Relaxed structures from a DFT study of perovskite GdScO3; (001) film at +2% biaxial strain

They can include metastable forms, forms that only their symmetry keeps from distorting, and reference structures, such as a clean host or a free molecule. Many lattices were held, and may come from another functional. Learned potentials proposed many of the starting structures, and made any amorphous part.

A crystal, started in the perovskite structure (GdScO3), loosely relaxed in PBEsol while clamped as a (001) film:
{"group": "Cc", "cell": {"a": 9.59, "b": 5.682, "c": 5.682, "beta": 124.24}, "sites": [["Gd", "4a", 0.2178, 0.252, 0.3985], ["O", "4a", 0.0734, 0.0372, 0.529], ["O", "4a", 0.2512, 0.3628, 0.0275], ["O", "4a", 0.4614, 0.0717, 0.5291], ["Sc", "4a", 0.4962, 0.2497, 0.2286]]}

A crystal, started in the perovskite structure (GdScO3), relaxed in PBEsol while clamped as a (001) film:
{"group": "P2_1/m", "cell": {"a": 5.44, "b": 8.036, "c": 5.728, "beta": 92.0}, "sites": [["Gd", "2e", 0.0264, 0.25, 0.0614], ["Gd", "2e", 0.4827, 0.25, 0.5614], ["O", "2e", 0.1249, 0.75, 0.5543], ["O", "2e", 0.3744, 0.75, 0.0505], ["O", "4f", 0.1948, 0.0692, 0.8028], ["O", "4f", 0.3043, 0.0657, 0.3025], ["Sc", "2b", 0.5, 0, 0], ["Sc", "2c", 0, 0, 0.5]]}

A crystal, started in the perovskite structure (GdScO3), relaxed in r2SCAN+rVV10 while clamped as a (001) film:
{"group": "P2_1/m", "cell": {"a": 5.455, "b": 8.056, "c": 5.744, "beta": 91.98}, "sites": [["Gd", "2e", 0.0247, 0.25, 0.0608], ["Gd", "2e", 0.4842, 0.25, 0.5606], ["O", "2e", 0.1236, 0.75, 0.5535], ["O", "2e", 0.3757, 0.75, 0.05], ["O", "4f", 0.1929, 0.0677, 0.8041], ["O", "4f", 0.306, 0.0647, 0.3037], ["Sc", "2b", 0.5, 0, 0], ["Sc", "2c", 0, 0, 0.5]]}

A crystal, started in the perovskite structure (GdScO3), relaxed in LDA while clamped as a (001) film:
{"group": "P2_1/m", "cell": {"a": 5.388, "b": 7.964, "c": 5.683, "beta": 91.96}, "sites": [["Gd", "2e", 0.0264, 0.25, 0.0627], ["Gd", "2e", 0.4823, 0.25, 0.5628], ["O", "2e", 0.124, 0.75, 0.5533], ["O", "2e", 0.3753, 0.75, 0.049], ["O", "4f", 0.1944, 0.0691, 0.8027], ["O", "4f", 0.3048, 0.0652, 0.3026], ["Sc", "2b", 0.5, 0, 0], ["Sc", "2c", 0, 0, 0.5]]}
